Relaxed structures: P4/mmm MnAl(201) on P63/mmc MgMoN2(0001)

2 cells of MnAl(201) on 6 of MgMoN2(0001), with [010] along [11-20]; the film is strained by +4.2% and −0.3% in the plane and −2.1% along its normal. The learned potential PET-MAD placed the film on the substrate, for up to three pairs of terminations. DFT then relaxed up to 6 Å on each side of the interface, with the rest of the substrate held and the rest of the film rigid, and the same atoms of each slab alone.

The strained slab of P4/mmm MnAl(201) alone (18 Al and 18 Mn atoms), relaxed in r2SCAN+rVV10:
36
Lattice="2.9063 0 0 0 15.1015 0 0 0 24" pbc="T T F"
Mn 1.415 7.09 6.479
Mn 1.415 14.641 6.479
Al 2.868 4.928 7.049
Al 2.868 12.479 7.049
Mn 1.415 2.701 7.601
Mn 1.415 10.252 7.601
Al 2.868 0.567 8.447
Al 2.868 8.118 8.447
Mn 1.415 5.967 9.11
Mn 1.415 13.518 9.11
Al 2.868 3.816 9.662
Al 2.868 11.367 9.662
Mn 1.415 1.688 10.347
Mn 1.415 9.239 10.347
Al 2.868 7.087 11.017
Al 2.868 14.638 11.017
Mn 1.415 4.896 11.64
Mn 1.415 12.447 11.64
Al 2.868 2.762 12.317
Al 2.868 10.313 12.317
Mn 1.415 0.618 12.952
Mn 1.415 8.169 12.952
Al 2.868 6.025 13.587
Al 2.868 13.575 13.587
Mn 1.415 3.881 14.222
Mn 1.415 11.431 14.222
Al 2.868 1.737 14.856
Al 2.868 9.288 14.856
Mn 1.415 7.144 15.491
Mn 1.415 14.694 15.491
Al 2.868 5 16.126
Al 2.868 12.55 16.126
Mn 1.415 2.856 16.761
Mn 1.415 10.406 16.761
Al 2.868 0.712 17.395
Al 2.868 8.263 17.395

The interface (18 Al, 30 Mg, 18 Mn, 30 Mo and 60 N atoms), relaxed in r2SCAN+rVV10:
156
Lattice="2.9063 0 0 0 15.1015 0 0 0 51.84" pbc="T T F"
Mg 0.004 0.036 6.665
Mg 0.004 5.069 6.665
Mg 0.004 10.103 6.665
N 1.456 4.212 7.838
N 1.456 9.246 7.838
N 1.456 14.28 7.838
N 0.002 1.663 7.905
N 0.002 6.696 7.905
N 0.002 11.73 7.905
Mo 1.454 0.851 9.147
Mo 0 3.339 9.079
Mo 1.454 5.885 9.147
Mo 0 8.373 9.079
Mo 1.454 10.919 9.147
Mo 0 13.406 9.079
N 0.001 1.691 10.427
N 1.454 4.181 10.386
N 0.001 6.725 10.427
N 1.454 9.215 10.386
N 0.001 11.759 10.427
N 1.454 14.249 10.386
Mg 1.454 2.523 11.724
Mg 0.001 5.031 11.72
Mg 1.454 7.557 11.724
Mg 0.001 10.065 11.72
Mg 1.454 12.591 11.724
Mg 0.001 15.099 11.72
N 1.453 0.839 13.064
N 0 3.356 13.064
N 1.453 5.873 13.064
N 0 8.39 13.064
N 1.453 10.907 13.064
N 0 13.424 13.064
Mo 0 1.678 14.357
Mo 1.453 4.195 14.357
Mo 0 6.712 14.357
Mo 1.453 9.229 14.357
Mo 0 11.746 14.357
Mo 1.453 14.263 14.357
N 1.453 0.839 15.649
N 0 3.356 15.649
N 1.453 5.873 15.649
N 0 8.39 15.649
N 1.453 10.907 15.649
N 0 13.424 15.649
Mg 0 0 16.983
Mg 1.453 2.517 16.983
Mg 0 5.034 16.983
Mg 1.453 7.551 16.983
Mg 0 10.068 16.983
Mg 1.453 12.585 16.983
N 0 1.678 18.316
N 1.453 4.195 18.316
N 0 6.712 18.316
N 1.453 9.229 18.316
N 0 11.746 18.316
N 1.453 14.263 18.316
Mo 1.453 0.839 19.609
Mo 0 3.356 19.609
Mo 1.453 5.873 19.609
Mo 0 8.39 19.609
Mo 1.453 10.907 19.609
Mo 0 13.424 19.609
N 0 1.678 20.901
N 1.453 4.195 20.901
N 0 6.712 20.901
N 1.453 9.229 20.901
N 0 11.746 20.901
N 1.453 14.263 20.901
Mg 0 0 22.235
Mg 1.453 2.517 22.235
Mg 0 5.034 22.235
Mg 1.453 7.551 22.235
Mg 0 10.068 22.235
Mg 1.453 12.585 22.235
N 1.453 0.839 23.569
N 0 3.356 23.569
N 1.453 5.873 23.569
N 0 8.39 23.569
N 1.453 10.907 23.569
N 0 13.424 23.569
Mo 0 1.678 24.861
Mo 1.453 4.195 24.861
Mo 0 6.712 24.861
Mo 1.453 9.229 24.861
Mo 0 11.746 24.861
Mo 1.453 14.263 24.861
N 1.453 0.839 26.153
N 0 3.356 26.153
N 1.453 5.873 26.153
N 0 8.39 26.153
N 1.453 10.907 26.153
N 0 13.424 26.153
Mg 1.453 2.503 27.485
Mg 0 5.037 27.458
Mg 1.453 7.569 27.495
Mg 0 10.065 27.536
Mg 1.453 12.578 27.527
Mg 0 15.095 27.515
N 0 1.659 28.832
N 1.453 4.178 28.75
N 0 6.735 28.768
N 1.453 9.227 28.892
N 0 11.738 28.869
N 1.453 14.272 28.872
Mo 1.453 5.856 30
Mo 0 3.371 30.053
Mo 1.453 0.857 30.155
Mo 0 8.361 30.175
Mo 1.453 10.885 30.173
Mo 0 13.441 30.156
N 1.453 4.216 31.285
N 0 6.626 31.3
N 0 1.749 31.393
N 0 11.743 31.392
N 1.453 14.287 31.45
N 1.453 9.172 31.464
Mg 1.454 2.666 32.625
Mg 1.452 5.82 32.597
Mg 1.453 12.385 32.625
Al 1.452 8.772 33.332
Al 1.45 14.998 33.264
Mn 2.905 6.734 34.665
Mn 2.904 13.541 34.795
Al 1.451 4.352 35.111
Mn 2.904 1.793 35.198
Al 1.451 11.418 35.256
Mn 2.904 9.277 35.676
Al 1.451 14.833 36.499
Al 1.451 7.254 36.696
Mn 2.904 5.094 37.196
Mn 2.904 12.558 37.203
Al 1.451 2.864 37.559
Al 1.451 10.36 37.752
Mn 2.904 0.801 38.415
Mn 2.904 8.311 38.517
Al 1.451 6.141 39.12
Al 1.451 13.732 39.075
Mn 2.904 3.985 39.745
Mn 2.904 11.535 39.745
Al 1.451 1.841 40.38
Al 1.451 9.391 40.38
Mn 2.904 7.247 41.015
Mn 2.904 14.798 41.015
Al 1.451 5.104 41.65
Al 1.451 12.654 41.65
Mn 2.904 2.96 42.284
Mn 2.904 10.51 42.284
Al 1.451 0.816 42.919
Al 1.451 8.367 42.919
Mn 2.904 6.222 43.554
Mn 2.904 13.773 43.554
Al 1.451 4.079 44.188
Al 1.451 11.629 44.188
Mn 2.904 1.935 44.823
Mn 2.904 9.485 44.823

The strained slab of P4/mmm MnAl(201) alone (18 Al and 18 Mn atoms), relaxed in r2SCAN+rVV10:
36
Lattice="2.9063 0 0 0 15.1015 0 0 0 24" pbc="T T F"
Al 1.416 0.506 6.53
Al 1.416 8.057 6.53
Mn 2.869 5.912 7.117
Mn 2.869 13.463 7.117
Al 1.416 3.693 7.665
Al 1.416 11.243 7.665
Mn 2.869 1.596 8.399
Mn 2.869 9.147 8.399
Al 1.416 7.011 9.088
Al 1.416 14.562 9.088
Mn 2.869 4.82 9.719
Mn 2.869 12.37 9.719
Al 1.416 2.686 10.341
Al 1.416 10.236 10.341
Mn 2.869 0.552 11.02
Mn 2.869 8.103 11.02
Al 1.416 5.946 11.646
Al 1.416 13.496 11.646
Mn 2.869 3.793 12.317
Mn 2.869 11.344 12.317
Al 1.416 1.649 12.952
Al 1.416 9.2 12.952
Mn 2.869 7.056 13.587
Mn 2.869 14.607 13.587
Al 1.416 4.912 14.222
Al 1.416 12.463 14.222
Mn 2.869 2.768 14.856
Mn 2.869 10.319 14.856
Al 1.416 0.624 15.491
Al 1.416 8.175 15.491
Mn 2.869 6.031 16.126
Mn 2.869 13.582 16.126
Al 1.416 3.887 16.761
Al 1.416 11.438 16.761
Mn 2.869 1.743 17.395
Mn 2.869 9.294 17.395
